Relaxed surfaces of HoZnIn5 (P4/mmm)

Miller indices refer to the conventional cell with roughly a = 4.6 Å, c = 8.0 Å. A slab's termination, or an adsorbate's site, needn't be the most stable one. Unless it was free, the lattice is the bulk crystal's, which may come from another functional.

A (001) slab (4 Ho, 20 In and 4 Zn atoms), relaxed in r2SCAN+rVV10:
28
Lattice="6.6752 0 0 0 6.6752 0 0 0 30.2034" pbc="T T F"
Zn 0 0 8.164
In 1.746 1.746 9.094
In 4.929 1.746 9.094
In 1.746 4.929 9.094
In 4.929 4.929 9.094
In 3.338 0 11.361
In 0 3.338 11.361
Ho 3.338 3.338 11.388
Ho 0 0 11.529
In 1.66 1.66 13.574
In 5.015 1.66 13.574
In 1.66 5.015 13.574
In 5.015 5.015 13.574
Zn 3.338 3.338 15.043
Zn 0 0 15.16
In 1.678 1.678 16.63
In 4.997 1.678 16.63
In 1.678 4.997 16.63
In 4.997 4.997 16.63
Ho 3.338 3.338 18.674
Ho 0 0 18.815
In 3.338 0 18.842
In 0 3.338 18.842
In 1.592 1.592 21.11
In 5.084 1.592 21.11
In 1.592 5.084 21.11
In 5.084 5.084 21.11
Zn 3.338 3.338 22.039

A (113) slab (12 Ho, 60 In and 12 Zn atoms), relaxed in r2SCAN+rVV10:
84
Lattice="12.9084 0 0 -3.4519 12.8964 0 0 0 27.2752" pbc="T T F"
In 4.104 3.01 7.833
In 1.615 12.35 7.848
Zn 2.779 0.748 8.135
In 3.153 6.05 8.067
In 2.311 9.245 8.061
In 5.324 8.337 8.605
In 6.979 1.873 8.67
Ho 6.135 5.113 8.895
Ho 4.444 11.542 8.883
In 10.048 0.937 9.109
In 9.142 4.221 9.121
In 8.332 7.352 9.115
In 7.475 10.68 9.105
Zn 11.626 3.166 9.593
In 0.416 5.371 9.615
In -0.399 8.463 9.619
Zn 9.943 9.515 9.589
In 1.279 2.215 9.8
In -1.242 11.633 9.802
In 1.735 10.847 10.748
In 3.462 4.367 10.753
Ho 2.487 7.584 10.843
Ho 4.281 1.15 10.863
In 7.312 0.275 11.423
In 6.459 3.418 11.435
In 5.569 6.747 11.407
In 4.746 9.84 11.397
Zn 8.164 5.642 11.54
Zn 6.455 12.087 11.528
In 11.602 1.428 11.834
In 10.761 4.576 11.84
In 9.886 7.86 11.838
In 9.034 11.001 11.829
In -0.115 6.879 12.537
In 1.624 0.436 12.553
Ho 0.816 3.669 12.695
Ho -0.91 10.128 12.697
In 3.761 2.722 13.489
In 2.885 5.954 13.464
In 2.024 9.191 13.466
In 1.169 12.413 13.488
Zn 6.436 1.714 13.643
Zn 4.674 8.17 13.632
In 9.086 0.693 13.809
In 8.225 3.929 13.811
In 7.349 7.161 13.786
In 6.489 10.368 13.787
Ho 10.294 6.215 14.581
Ho 8.568 12.652 14.579
In 11.225 3.004 14.738
In 9.486 9.448 14.722
In 1.224 2.024 15.437
In 0.349 5.308 15.435
In -0.492 8.456 15.441
In -1.376 11.779 15.446
Zn 2.946 4.242 15.735
Zn 1.203 10.693 15.747
In 4.651 6.466 15.841
In 6.364 0.044 15.878
In 5.541 3.137 15.868
In 3.798 9.609 15.852
Ho 8.623 2.3 16.432
Ho 6.829 8.734 16.412
In 7.648 5.517 16.522
In 5.923 11.934 16.527
In 9.831 7.669 17.475
In 8.9 11.148 17.473
Zn 1.167 0.369 17.686
In 11.509 1.421 17.657
In 10.694 4.513 17.66
Zn -0.516 6.717 17.682
In 2.778 2.531 18.16
In 1.968 5.662 18.155
In 1.062 8.947 18.167
In 0.183 12.1 18.17
Ho 4.975 4.771 18.38
Ho 3.214 11.238 18.393
In 4.131 8.011 18.605
In 5.786 1.547 18.67
Zn 8.331 9.136 19.141
In 8.799 0.639 19.214
In 7.957 3.834 19.208
In 7.006 6.873 19.442
In 6.043 10.431 19.427
